Relaxed structures from a DFT study of interstitial H near the interface of SiO2 on the polar faces of 4H-SiC

They can include metastable forms and reference structures, such as a clean host or a free molecule. Learned potentials proposed many of the starting structures, and made any amorphous part.

A periodic cell (C182H17O126Si240, charge -1), relaxed in HSE06:
565
Lattice="10.6704 11.089 0 -11.524 11.089 0 -0.8096 0.6209 25.9901" pbc="T T T"
C 4.058 4.633 0.514
C 3.632 15.725 0.508
C 3.167 7.623 0.634
C 2.739 18.714 0.638
C 0.969 5.3 0.736
C -4.944 6.863 0.711
C 6.157 6.86 0.708
C -2.828 9.031 0.707
C 8.271 9.031 0.713
C -3.56 12.135 0.745
C 7.536 12.136 0.746
C -6.589 12.722 0.659
C 4.509 12.722 0.654
C 0.542 16.388 0.736
C 1.886 2.381 0.775
C -1.083 3.052 0.805
C -1.914 6.068 0.817
C 0.181 8.288 0.81
C -5.794 9.817 0.792
C 5.305 9.816 0.787
C -8.781 10.561 0.773
C 2.317 10.56 0.766
C -0.674 11.202 0.775
C 10.423 11.203 0.781
C 1.46 13.47 0.768
C -1.509 14.14 0.803
C -4.491 14.978 0.79
C 6.604 14.979 0.791
C -2.34 17.156 0.817
C -0.246 19.378 0.818
Si 2.75 5.853 1.185
Si -7.897 13.987 1.247
Si 3.2 13.989 1.239
Si 2.324 16.94 1.183
Si -6.223 8.086 1.343
Si 4.877 8.084 1.337
Si -4.064 10.326 1.284
Si 7.03 10.327 1.288
Si -5.788 16.217 1.304
Si 5.307 16.218 1.304
Si 0.606 3.58 1.402
Si -2.362 4.32 1.405
Si -3.245 7.322 1.359
Si 1.893 8.818 1.354
Si -1.12 9.498 1.382
Si -7.064 11.043 1.374
Si 4.034 11.042 1.371
Si -10.066 11.752 1.396
Si 1.032 11.75 1.393
Si -4.926 13.264 1.365
Si 6.168 13.264 1.367
Si 0.182 14.665 1.402
Si -2.786 15.407 1.404
Si -0.653 17.672 1.449
Si -3.671 18.409 1.359
Si 1.466 19.908 1.357
Si -1.545 20.589 1.391
Si -0.226 6.586 1.45
Si -1.89 12.453 1.514
Si 9.203 12.455 1.514
C 2.75 5.844 3.132
C 2.323 16.933 3.131
C -3.224 7.319 3.239
C -6.222 8.073 3.224
C 4.881 8.067 3.21
C 1.904 8.805 3.233
C -4.066 10.312 3.198
C 7.031 10.313 3.201
C -7.064 11.037 3.25
C 4.034 11.036 3.242
C -4.93 13.239 3.247
C 6.165 13.238 3.247
C -7.904 13.987 3.171
C 3.195 13.994 3.155
C -5.796 16.199 3.201
C 5.299 16.202 3.201
C -3.648 18.406 3.239
C 1.477 19.895 3.241
C 0.618 3.609 3.275
C -2.363 4.357 3.273
C -0.222 6.573 3.299
C -1.106 9.519 3.253
C -10.057 11.757 3.271
C 1.042 11.756 3.263
C -1.92 12.475 3.344
C 9.173 12.477 3.344
C 0.193 14.694 3.275
C -2.788 15.444 3.272
C -0.649 17.659 3.299
C -1.527 20.61 3.269
Si 2.341 4.129 3.83
Si 4.448 6.342 3.828
Si -4.507 8.572 3.841
Si 6.589 8.571 3.84
Si 4.88 14.476 3.849
Si 1.915 15.213 3.828
Si 4.02 17.43 3.83
Si 0.208 1.897 3.931
Si -0.653 4.847 3.902
Si -3.662 5.595 3.861
Si 1.498 7.079 3.87
Si -1.518 7.805 3.894
Si -7.492 9.308 3.872
Si 3.611 9.301 3.864
Si 0.609 10.023 3.88
Si -2.372 10.749 3.906
Si 8.72 10.75 3.909
Si -5.354 11.517 3.869
Si 5.735 11.515 3.883
Si -8.341 12.269 3.864
Si 2.759 12.276 3.855
Si -0.21 12.977 3.944
Si -3.223 13.719 3.9
Si 7.867 13.721 3.901
Si -6.214 14.476 3.85
Si -1.077 15.929 3.902
Si -4.086 16.682 3.861
Si 1.07 18.16 3.858
Si -1.944 18.892 3.895
Si 0.189 21.115 3.888
C 2.344 4.128 5.738
C -3.657 5.597 5.749
C 4.456 6.337 5.729
C -4.51 8.566 5.738
C 6.595 8.562 5.737
C 3.636 9.275 5.73
C 0.579 10.016 5.745
C 2.767 12.305 5.727
C -6.211 14.467 5.748
C 4.888 14.476 5.747
C 1.916 15.222 5.736
C -4.081 16.683 5.75
C 4.025 17.434 5.731
C 0.199 1.898 5.801
C -0.655 4.852 5.776
C 1.497 7.089 5.757
C -1.52 7.804 5.773
C -7.492 9.305 5.764
C -2.382 10.754 5.783
C 8.72 10.754 5.785
C -5.358 11.505 5.758
C 5.722 11.5 5.766
C -8.342 12.263 5.764
C -0.21 12.97 5.81
C -3.225 13.718 5.777
C 7.865 13.72 5.777
C -1.079 15.935 5.777
C 1.066 18.165 5.751
C -1.938 18.895 5.774
C 0.192 21.12 5.779
Si 0.64 3.632 6.383
Si -2.371 4.361 6.375
Si 2.758 5.856 6.383
Si -0.207 6.587 6.372
Si -3.233 7.326 6.364
Si -6.213 8.067 6.372
Si 4.888 8.063 6.366
Si 1.923 8.864 6.417
Si -1.092 9.53 6.396
Si -4.084 10.279 6.398
Si 7 10.282 6.397
Si -7.062 11.027 6.393
Si 3.963 11.007 6.422
Si 1.114 11.702 6.437
Si -10.044 11.759 6.406
Si -1.93 12.481 6.388
Si 9.147 12.484 6.388
Si -4.937 13.225 6.38
Si 6.148 13.215 6.379
Si -7.912 13.984 6.389
Si 3.187 13.987 6.382
Si 0.217 14.702 6.382
Si -2.795 15.447 6.375
Si -5.796 16.199 6.362
Si 5.303 16.2 6.362
Si 2.334 16.933 6.384
Si -0.642 17.664 6.373
Si -3.659 18.417 6.364
Si 1.479 19.888 6.391
Si -1.517 20.621 6.401
H 2.33 10.541 7.035
C -0.217 6.579 8.248
C -3.237 7.334 8.239
C -5.797 16.201 8.244
C 5.299 16.204 8.244
C -0.639 17.675 8.247
C -3.661 18.422 8.238
C 0.645 3.629 8.26
C -2.367 4.359 8.252
C 2.762 5.835 8.281
C -6.211 8.066 8.266
C 4.887 8.066 8.266
C -9.189 8.799 8.281
C 1.897 8.757 8.311
C -1.086 9.537 8.284
C -4.085 10.281 8.289
C 7.021 10.278 8.289
C -7.063 11.021 8.288
C 4.079 11.036 8.323
C -10.045 11.76 8.294
C 1.018 11.794 8.331
C -1.956 12.482 8.26
C 9.15 12.481 8.259
C -4.946 13.216 8.261
C 6.158 13.222 8.262
C -7.911 13.973 8.286
C 3.186 13.976 8.287
C 0.217 14.727 8.261
C -2.793 15.447 8.252
C 2.333 16.934 8.281
C -1.51 20.625 8.284
Si -1.057 3.107 8.847
Si -1.935 6.116 8.822
Si 2.332 10.527 8.84
Si -1.481 14.193 8.847
Si -4.532 14.948 8.834
Si 6.566 14.948 8.833
Si -2.361 17.205 8.823
Si 1.054 5.349 8.909
Si -4.933 6.832 8.887
Si -7.908 7.566 8.915
Si 3.187 7.56 8.921
Si 0.197 8.295 8.907
Si -2.798 9.048 8.902
Si -5.788 9.785 8.921
Si 5.316 9.788 8.929
Si -8.765 10.524 8.915
Si -11.762 11.268 8.907
Si -0.67 11.274 8.916
Si -3.652 12.009 8.914
Si 7.445 12.008 8.914
Si -6.642 12.741 8.939
Si 4.463 12.744 8.947
Si -9.614 13.492 8.923
Si 1.477 13.497 8.932
Si -7.49 15.696 8.915
Si 3.606 15.695 8.916
Si 0.625 16.438 8.909
Si -5.362 17.923 8.886
Si -0.228 19.392 8.9
Si -3.226 20.136 8.901
C -1.044 3.094 10.708
C -1.935 6.121 10.671
C -1.47 14.181 10.709
C -4.54 14.936 10.684
C 6.557 14.938 10.684
C -2.36 17.21 10.671
C 1.052 5.343 10.819
C -4.932 6.831 10.784
C -7.904 7.569 10.82
C 3.197 7.565 10.827
C 0.189 8.295 10.797
C -2.804 9.045 10.797
C -5.789 9.785 10.825
C 5.313 9.78 10.833
C -8.77 10.525 10.803
C 2.328 10.525 10.783
C -11.765 11.275 10.798
C -0.674 11.273 10.807
C -3.648 12.012 10.825
C 7.451 12.012 10.826
C -9.616 13.499 10.829
C 1.483 13.505 10.838
C -7.485 15.697 10.822
C 3.612 15.701 10.823
C 0.625 16.433 10.819
C -5.357 17.918 10.784
C -0.232 19.385 10.79
C -3.227 20.134 10.796
C -6.645 12.739 10.867
C 4.454 12.746 10.876
Si -2.366 4.356 11.088
Si -2.79 15.442 11.088
Si -1.512 1.427 11.45
Si -5.326 5.093 11.385
Si -0.258 6.564 11.395
Si -3.215 7.3 11.384
Si -9.201 8.8 11.415
Si 1.899 8.81 11.405
Si -1.085 9.542 11.396
Si -4.077 10.281 11.436
Si 7.019 10.28 11.438
Si -10.053 11.766 11.405
Si 1.052 11.758 11.395
Si -4.919 13.253 11.447
Si 6.177 13.255 11.449
Si -5.752 16.182 11.384
Si 2.337 16.933 11.45
Si -0.684 17.65 11.393
Si -3.642 18.388 11.383
Si -1.511 20.632 11.392
Si 0.603 3.624 11.453
Si 2.765 5.845 11.451
Si -6.196 8.061 11.46
Si 4.902 8.06 11.464
Si -7.076 10.999 11.477
Si 4.012 10.996 11.467
Si -1.937 12.513 11.452
Si -7.923 13.991 11.497
Si 3.174 13.992 11.502
Si 0.178 14.71 11.456
C -2.358 4.337 12.812
C -2.785 15.427 12.811
C -5.28 5.081 13.266
C -0.286 6.53 13.296
C -3.197 7.268 13.28
C -9.22 8.796 13.29
C 1.878 8.796 13.287
C -1.083 9.556 13.266
C -4.078 10.28 13.326
C 7.021 10.28 13.328
C -10.049 11.766 13.262
C 1.049 11.767 13.26
C -5.707 16.17 13.265
C -0.713 17.62 13.294
C -3.623 18.357 13.28
C -1.508 20.646 13.261
C -1.515 1.452 13.427
C 0.563 3.626 13.407
C 2.784 5.857 13.357
C -6.179 8.055 13.403
C 4.92 8.054 13.407
C -7.078 10.98 13.402
C 4.019 10.98 13.399
C -1.944 12.542 13.43
C -4.904 13.267 13.38
C 6.195 13.268 13.382
C 0.135 14.716 13.41
C 2.357 16.948 13.355
C -7.943 14.01 13.46
C 3.155 14.013 13.465
Si -0.904 4.792 13.84
Si -3.459 5.436 13.786
Si -1.502 7.813 13.842
Si -1.332 15.881 13.84
Si -3.887 16.525 13.785
Si -1.929 18.902 13.84
Si -2.742 2.881 13.869
Si -6.543 6.297 13.916
Si 4.554 6.298 13.917
Si 1.421 7.074 13.887
Si -10.48 10.045 13.878
Si 0.619 10.046 13.876
Si -2.368 10.774 13.926
Si 8.728 10.775 13.925
Si -3.169 13.97 13.869
Si 0.993 18.16 13.889
Si 0.223 1.873 13.987
Si 2.245 4.197 14.037
Si -4.434 8.525 13.954
Si 6.663 8.526 13.956
Si -7.543 9.215 14.028
Si 3.553 9.216 14.026
Si -5.355 11.519 13.961
Si 5.74 11.518 13.96
Si -8.364 12.236 13.957
Si 2.733 12.235 13.956
Si -0.202 12.96 13.987
Si -6.176 14.504 13.955
Si 4.921 14.504 13.958
Si 1.818 15.285 14.038
C -2.378 4.406 15.128
C -2.807 15.497 15.127
H 1.263 7.142 15.336
H 0.834 18.232 15.336
O -6.308 6.163 15.546
O 4.79 6.159 15.547
O -1.562 7.94 15.474
O -10.428 10.212 15.524
O 0.669 10.211 15.523
O -1.983 19.032 15.471
O 0.424 1.656 15.649
O -4.108 8.56 15.586
O 6.994 8.56 15.588
O -7.774 8.94 15.648
O 3.324 8.94 15.648
O -2.366 10.511 15.558
O 8.738 10.512 15.556
O -5.463 11.534 15.579
O 5.637 11.534 15.579
O -8.574 12.116 15.588
O 2.523 12.116 15.588
O -6.015 14.716 15.587
O 5.086 14.721 15.589
O 1.99 4.482 15.656
O -0.003 12.744 15.65
O 1.562 15.578 15.655
Si -2.612 9.001 16.118
Si -3.035 20.091 16.118
H -2.395 4.448 16.213
Si -9.998 11.631 16.211
Si 1.1 11.63 16.21
H -2.824 15.538 16.212
Si -6.343 16.001 16.512
Si 4.754 16.005 16.513
H -0.708 1.764 17.075
Si 2.397 5.136 17.088
O 2.44 6.75 17.085
Si -8.026 8.248 17.106
Si 3.071 8.247 17.104
Si -5.312 11.842 17.141
Si 5.786 11.842 17.14
H -1.133 12.848 17.076
Si 1.97 16.227 17.088
O 2.012 17.841 17.089
O -4.081 12.866 17.326
O 7.016 12.866 17.327
O -7.648 15.66 17.401
O 3.449 15.664 17.401
O -5.26 16.363 17.649
O -4.834 5.281 17.651
O -2.353 8.945 17.687
O -6.644 12.558 17.738
O 4.454 12.557 17.738
O -2.773 20.034 17.686
O -6.572 8.192 17.794
O 4.525 8.191 17.794
O -9.88 11.492 17.813
O 1.219 11.49 17.812
O -1.084 1.556 17.939
O -5.043 10.413 17.865
O 6.057 10.412 17.863
O -1.511 12.641 17.94
O -9.022 9.098 18.059
O 2.073 9.093 18.06
O 1.505 4.594 18.323
O 1.077 15.683 18.323
Si -2.921 13.247 18.382
Si 8.176 13.249 18.381
O -2.391 3.782 18.511
O -2.816 14.868 18.511
Si -5.53 9.074 18.638
Si 5.568 9.074 18.636
O -2.159 6.481 18.712
O -2.585 17.569 18.707
Si -2.716 7.99 18.931
Si -9.625 10.321 18.931
Si 1.474 10.319 18.93
Si -3.141 19.078 18.929
O -4.326 8.078 19.042
O -4.751 19.166 19.037
Si -6.981 13.31 19.136
Si 4.117 13.309 19.135
Si -5.231 5.04 19.243
Si -5.656 16.128 19.242
O -8.541 13.697 19.273
O 2.557 13.698 19.272
O -6.054 14.577 19.415
O 5.044 14.577 19.411
Si -2.413 5.074 19.486
Si -2.838 16.163 19.483
Si 1.88 3.716 19.646
Si 1.454 14.805 19.645
H -6.279 5.939 19.717
O 0.067 10.02 19.656
H -6.703 17.029 19.714
O -0.361 21.107 19.654
O -3.349 12.548 19.777
O 7.751 12.55 19.778
O -6.243 9.557 19.99
O 4.859 9.558 19.989
O -3.889 5.23 20.13
O -4.314 16.319 20.128
O 0.524 3.014 20.182
O -8.592 10.663 20.152
O 2.508 10.66 20.151
O 0.097 14.104 20.182
O -2.055 8.597 20.258
O -6.57 12.254 20.277
O 4.527 12.255 20.277
O -2.48 19.683 20.257
O -1.323 4.851 20.648
O -1.748 15.942 20.646
Si -7.045 10.77 20.666
Si 4.055 10.769 20.666
Si -1.008 9.688 20.814
Si -1.435 20.775 20.813
O 2.434 4.658 20.872
O 2.006 15.749 20.87
Si -0.517 3.599 21.289
O -1.851 10.976 21.309
O 9.246 10.974 21.307
Si -2.85 12.253 21.278
Si 8.248 12.252 21.278
Si -0.943 14.69 21.288
O -1.552 2.457 21.733
O -1.981 13.549 21.73
O 1.053 6.693 21.762
O 0.627 17.786 21.762
O -0.243 9.006 22.068
O -0.669 20.097 22.068
Si 1.656 5.244 22.175
O -6.583 10.69 22.216
O 4.518 10.688 22.216
O -4.177 12.028 22.2
O 6.922 12.027 22.2
Si 1.23 16.335 22.174
O 0.415 4.215 22.483
O -0.012 15.307 22.482
Si 0.196 7.63 22.766
Si -0.231 18.721 22.767
Si -5.474 11.533 23.064
Si 5.625 11.533 23.064
O -1.122 6.786 23.224
O -1.548 17.876 23.224
O 2.536 5.492 23.509
O 2.11 16.586 23.506
O -6.3 12.663 23.84
O 4.8 12.665 23.836
O 1.15 7.916 24.045
O 0.722 19.009 24.047
O -2.263 4.46 24.128
O -2.689 15.549 24.128
O -7.407 14.789 24.242
O 3.689 14.79 24.237
O -1.341 2.033 24.34
O -6.024 5.998 24.32
O -7.166 8.187 24.286
O 3.934 8.187 24.283
O -4.426 8.25 24.298
O 2.374 10.115 24.344
O -4.933 10.653 24.291
O 6.168 10.655 24.292
O -0.002 11.255 24.347
O -1.77 13.122 24.334
O -6.451 17.085 24.32
O -4.85 19.341 24.3
O -8.722 10.117 24.351
O -2.39 10.381 24.354
O -11.099 11.254 24.354
O -8.894 12.67 24.384
O 2.206 12.668 24.377
O -2.814 21.47 24.359
Si -1.505 5.876 24.497
Si -1.931 16.964 24.496
Si -7.845 16.263 24.619
Si 3.252 16.265 24.616
Si -5.783 7.517 24.837
Si 5.316 7.516 24.836
Si -8.66 8.565 24.782
Si 2.439 8.563 24.779
Si -3.786 9.678 24.847
Si -7.442 13.293 24.766
Si 3.656 13.294 24.762
Si 7.312 9.678 24.851
Si -9.599 11.325 24.924
Si 1.498 11.323 24.919
Si -1.466 11.631 24.907
Si 9.631 11.632 24.912
Si -2.3 3.123 25.074
Si -2.725 14.21 25.073
O -0.098 5.669 25.314
O -0.524 16.758 25.314
O -2.545 6.761 25.374
O -4.076 13.233 25.36
O 7.022 13.233 25.36
O -2.969 17.852 25.374
H 0.994 3.011 25.672
H -0.648 8.86 25.707
H -6.634 10.449 25.69
H 4.469 10.45 25.685
H 0.564 14.101 25.665
H -5.27 15.585 25.687
H 5.826 15.586 25.688
H -1.075 19.954 25.714
